Relaxed structures: Pm-3m FeNi3(111) on P6222 NbGe2(0001)

1 cell of FeNi3(111) on 1 of NbGe2(0001), with [1-10] along [11-20]; the film is strained by +0.0% and +0.0% in the plane and +0.0% along its normal. The learned potential PET-MAD placed the film on the substrate, for up to three pairs of terminations. DFT then relaxed up to 6 Å on each side of the interface, with the rest of the substrate held and the rest of the film rigid, and the same atoms of each slab alone.

The interface (6 Fe, 12 Ge, 6 Nb and 18 Ni atoms), relaxed in r2SCAN+rVV10:
42
Lattice="4.9569 0 0 -2.4785 4.2928 0 0 0 38.4" pbc="T T F"
Ge 0.006 1.468 7.399
Ge 2.458 2.823 7.392
Nb 2.479 0 7.624
Ge 3.76 0.718 9.728
Ge -1.288 3.57 9.721
Nb 1.235 2.145 9.775
Ge 1.214 0.701 11.992
Nb -1.239 2.146 11.992
Ge 1.265 3.592 11.992
Nb 0.002 4.29 14.248
Ge 0 1.403 14.251
Ge 2.481 2.88 14.252
Ge 3.76 0.682 16.499
Nb 1.245 2.133 16.518
Ge -1.267 3.587 16.497
Nb 3.72 2.14 18.706
Ge 1.276 0.707 18.801
Ge 1.237 3.534 18.803
Ni -2.411 4.212 20.748
Ni 1.314 2.075 20.855
Fe 0.067 4.216 20.912
Ni -1.143 2.06 21.093
Ni 1.317 0.625 22.895
Fe 2.542 2.793 22.918
Ni 3.815 0.607 22.953
Ni 0.106 2.776 22.968
Ni 2.562 1.339 24.939
Ni -1.155 3.49 24.948
Fe 0.089 1.339 24.958
Ni 1.327 3.487 24.972
Ni -1.157 2.059 26.973
Ni 1.321 2.059 26.973
Ni -2.396 4.205 26.973
Fe 0.082 4.205 26.973
Ni 1.321 0.628 28.996
Ni 3.8 0.628 28.996
Ni 0.082 2.774 28.996
Fe 2.561 2.774 28.996
Fe 0.082 1.343 31.019
Ni 2.561 1.343 31.019
Ni -1.157 3.49 31.019
Ni 1.321 3.49 31.019

The strained slab of Pm-3m FeNi3(111) alone (6 Fe and 18 Ni atoms), relaxed in r2SCAN+rVV10:
24
Lattice="4.9569 0 0 -2.4785 4.2928 0 0 0 24" pbc="T T F"
Ni -1.156 2.055 6.986
Ni 1.338 2.055 6.987
Ni -2.387 4.188 6.987
Fe 0.092 4.197 6.97
Fe 2.571 2.766 8.934
Ni 1.332 0.619 8.976
Ni 3.809 0.619 8.976
Ni 0.092 2.767 8.976
Fe 0.085 1.339 10.993
Ni 2.564 1.341 10.989
Ni -1.156 3.484 10.989
Ni 1.326 3.484 10.99
Ni -1.152 2.053 13.011
Ni 1.327 2.053 13.011
Ni -2.391 4.199 13.011
Fe 0.087 4.199 13.011
Ni 1.327 0.622 15.035
Ni 3.805 0.622 15.035
Ni 0.087 2.768 15.035
Fe 2.566 2.768 15.035
Fe 0.087 1.337 17.058
Ni 2.566 1.337 17.058
Ni -1.152 3.484 17.058
Ni 1.327 3.484 17.058
